Relaxed structures: Fm-3m Au(111) on Pmmn Ag3Sn(100)

17 cells of Au(111) on 4 of Ag3Sn(100), with [3-41] along [001]; the film is strained by +3.7% and −3.6% in the plane and +0.0% along its normal. The learned potential PET-MAD placed the film on the substrate, for up to three pairs of terminations. DFT then relaxed up to 6 Å on each side of the interface, with the rest of the substrate held and the rest of the film rigid, and the same atoms of each slab alone.

The interface (Ag60Au85Sn20), relaxed in r2SCAN+rVV10:
165
Lattice="-10.3303 0 0 -5.1652 -12.0431 0 0 0 35.84" pbc="T T F"
Sn -14.597 -12.04 7.02
Sn -9.432 -12.04 7.02
Sn -9.432 -6.018 7.02
Sn -4.267 -6.018 7.02
Ag -12.048 -10.555 7.276
Ag -6.883 -10.555 7.276
Ag -9.427 -9.033 7.261
Ag -4.262 -9.033 7.261
Ag -12.048 -7.508 7.277
Ag -6.883 -7.508 7.277
Ag -12.048 -4.533 7.276
Ag -6.883 -4.533 7.276
Ag -9.427 -3.012 7.261
Ag -4.262 -3.012 7.261
Ag -6.883 -1.486 7.277
Ag -1.718 -1.486 7.277
Ag -11.184 -12.042 9.625
Ag -6.019 -12.042 9.625
Ag -13.785 -10.58 9.617
Ag -8.62 -10.58 9.617
Sn -11.222 -9.03 9.636
Sn -6.057 -9.03 9.636
Ag -8.623 -7.482 9.617
Ag -3.458 -7.482 9.617
Ag -11.184 -6.02 9.625
Ag -6.019 -6.02 9.625
Ag -8.62 -4.559 9.617
Ag -3.455 -4.559 9.617
Sn -11.222 -3.008 9.636
Sn -6.057 -3.008 9.636
Ag -8.623 -1.461 9.617
Ag -3.458 -1.461 9.617
Ag -12.071 -10.537 12.026
Ag -6.906 -10.537 12.026
Ag -9.436 -9.032 12.026
Ag -4.271 -9.032 12.026
Ag -12.071 -7.527 12.026
Ag -6.905 -7.527 12.026
Sn -9.462 -6.021 12.026
Sn -4.296 -6.021 12.026
Ag -12.071 -4.516 12.026
Ag -6.905 -4.516 12.026
Ag -9.436 -3.011 12.026
Ag -4.271 -3.011 12.026
Ag -6.906 -1.506 12.026
Ag -1.74 -1.506 12.026
Sn -9.462 0 12.026
Sn -4.296 0 12.026
Ag -11.253 -12.014 14.381
Ag -8.571 -10.575 14.403
Ag -13.763 -10.504 14.413
Sn -6.033 -9.05 14.418
Sn -11.189 -8.99 14.397
Ag -8.59 -7.518 14.421
Ag -11.245 -6.011 14.43
Ag -6.087 -6.024 14.447
Ag -3.461 -4.557 14.44
Ag -8.633 -4.508 14.413
Sn -11.239 -3.039 14.433
Sn -6.084 -3.007 14.377
Ag -3.457 -1.552 14.399
Ag -8.653 -1.479 14.404
Ag -0.917 -0.046 14.446
Ag -3.432 -7.496 14.465
Ag -11.982 -10.426 16.749
Ag -6.958 -1.429 16.715
Sn -4.323 -0.09 16.735
Sn -14.593 -11.92 16.838
Ag -6.853 -10.664 16.822
Ag -9.341 -9.106 16.751
Ag -4.193 -8.944 16.845
Ag -6.882 -7.639 16.815
Sn -9.404 -5.997 16.827
Ag -12.104 -4.546 16.841
Ag -7.012 -4.427 16.776
Ag -4.447 -3.071 16.782
Ag -9.541 -2.913 16.814
Ag -1.838 -1.622 16.842
Ag -11.932 -7.489 16.853
Sn -4.374 -6.021 16.927
Au -4.858 -10.3 19.216
Au -7.61 -9.453 19.207
Au -5.384 -7.43 19.228
Au -8.082 -6.68 19.243
Au -10.831 -6.032 19.212
Au -8.557 -3.907 19.248
Au -11.314 -3.145 19.191
Au -9.249 -1.148 19.246
Au -9.638 -11.596 19.346
Au -10.385 -8.856 19.27
Au -13.061 -8.241 19.283
Au -3.13 -5.241 19.284
Au -5.812 -4.525 19.266
Au -3.683 -2.364 19.309
Au -1.7 -0.271 19.3
Au -12.419 -11.054 19.366
Au -6.457 -1.78 19.36
Au -5.896 -9.019 21.625
Au -8.63 -8.295 21.637
Au -11.369 -7.581 21.647
Au -3.76 -6.892 21.637
Au -6.475 -6.196 21.634
Au -9.207 -5.486 21.643
Au -11.912 -4.755 21.632
Au -9.783 -2.667 21.636
Au -5.246 -11.854 21.655
Au -7.982 -11.108 21.666
Au -10.747 -10.42 21.7
Au -13.51 -9.74 21.68
Au -4.309 -4.055 21.67
Au -7.052 -3.392 21.683
Au -2.166 -1.924 21.671
Au -4.915 -1.218 21.698
Au -7.692 -0.56 21.696
Au -11.232 -12.032 24.011
Au -13.966 -11.323 24.011
Au -6.371 -10.615 24.011
Au -9.105 -9.906 24.011
Au -11.84 -9.198 24.011
Au -4.244 -8.49 24.011
Au -6.978 -7.781 24.011
Au -9.713 -7.073 24.011
Au -12.447 -6.364 24.011
Au -4.851 -5.656 24.011
Au -7.586 -4.947 24.011
Au -10.321 -4.239 24.011
Au -2.725 -3.531 24.011
Au -5.459 -2.822 24.011
Au -8.194 -2.114 24.011
Au -10.928 -1.405 24.011
Au -3.332 -0.697 24.011
Au -9.616 -11.54 26.378
Au -12.351 -10.832 26.378
Au -4.755 -10.124 26.378
Au -7.489 -9.415 26.378
Au -10.224 -8.707 26.378
Au -12.958 -7.998 26.378
Au -5.363 -7.29 26.378
Au -8.097 -6.581 26.378
Au -10.832 -5.873 26.378
Au -3.236 -5.165 26.378
Au -5.97 -4.456 26.378
Au -8.705 -3.748 26.378
Au -11.439 -3.039 26.378
Au -3.843 -2.331 26.378
Au -6.578 -1.623 26.378
Au -9.312 -0.914 26.378
Au -1.717 -0.206 26.378
Au -5.269 -11.76 28.804
Au -8.004 -11.051 28.804
Au -10.738 -10.343 28.804
Au -13.473 -9.634 28.804
Au -5.877 -8.926 28.804
Au -8.611 -8.218 28.804
Au -11.346 -7.509 28.804
Au -3.75 -6.801 28.804
Au -6.484 -6.092 28.804
Au -9.219 -5.384 28.804
Au -11.954 -4.676 28.804
Au -4.358 -3.967 28.804
Au -7.092 -3.259 28.804
Au -9.827 -2.55 28.804
Au -2.231 -1.842 28.804
Au -4.965 -1.133 28.804
Au -7.7 -0.425 28.804

The strained slab of Fm-3m Au(111) alone (Au85), relaxed in r2SCAN+rVV10:
85
Lattice="-10.3303 0 0 -5.1652 -12.0431 0 0 0 23.04" pbc="T T F"
Au -9.588 -11.694 6.8
Au -12.323 -10.986 6.799
Au -4.727 -10.277 6.799
Au -7.461 -9.568 6.799
Au -10.196 -8.861 6.799
Au -12.931 -8.153 6.799
Au -5.335 -7.444 6.799
Au -8.07 -6.735 6.799
Au -10.805 -6.028 6.8
Au -3.209 -5.32 6.8
Au -5.943 -4.61 6.8
Au -8.678 -3.902 6.8
Au -11.412 -3.193 6.801
Au -3.816 -2.486 6.801
Au -6.55 -1.776 6.8
Au -9.284 -1.068 6.8
Au -1.688 -0.359 6.8
Au -5.254 -11.869 9.181
Au -7.989 -11.161 9.181
Au -10.724 -10.453 9.181
Au -13.458 -9.744 9.181
Au -5.863 -9.036 9.181
Au -8.597 -8.328 9.181
Au -11.332 -7.619 9.181
Au -3.736 -6.911 9.181
Au -6.471 -6.202 9.181
Au -9.205 -5.494 9.181
Au -11.939 -4.785 9.181
Au -4.343 -4.077 9.181
Au -7.077 -3.368 9.181
Au -9.812 -2.66 9.181
Au -2.216 -1.951 9.181
Au -4.951 -1.243 9.181
Au -7.685 -0.534 9.181
Au -13.989 -11.335 11.522
Au -6.393 -10.627 11.522
Au -9.128 -9.918 11.522
Au -11.862 -9.21 11.522
Au -4.266 -8.501 11.522
Au -7.001 -7.793 11.522
Au -9.735 -7.085 11.522
Au -12.47 -6.376 11.522
Au -4.874 -5.668 11.522
Au -7.608 -4.959 11.522
Au -10.343 -4.251 11.522
Au -2.747 -3.542 11.522
Au -5.482 -2.834 11.522
Au -8.216 -2.126 11.522
Au -0.62 -1.417 11.522
Au -3.355 -0.709 11.522
Au -6.089 0 11.522
Au -9.639 -11.552 13.889
Au -12.373 -10.844 13.889
Au -4.777 -10.135 13.889
Au -7.512 -9.427 13.889
Au -10.246 -8.719 13.889
Au -12.981 -8.01 13.889
Au -5.385 -7.302 13.889
Au -8.12 -6.593 13.889
Au -10.854 -5.885 13.889
Au -3.258 -5.176 13.889
Au -5.993 -4.468 13.889
Au -8.727 -3.76 13.889
Au -11.462 -3.051 13.889
Au -3.866 -2.343 13.889
Au -6.6 -1.634 13.889
Au -9.335 -0.926 13.889
Au -1.739 -0.217 13.889
Au -5.292 -11.772 16.316
Au -8.026 -11.063 16.316
Au -10.761 -10.355 16.316
Au -13.495 -9.646 16.316
Au -5.899 -8.938 16.316
Au -8.634 -8.229 16.316
Au -11.368 -7.521 16.316
Au -3.772 -6.813 16.316
Au -6.507 -6.104 16.316
Au -9.241 -5.396 16.316
Au -11.976 -4.687 16.316
Au -4.38 -3.979 16.316
Au -7.115 -3.271 16.316
Au -9.849 -2.562 16.316
Au -2.253 -1.854 16.316
Au -4.988 -1.145 16.316
Au -7.722 -0.437 16.316
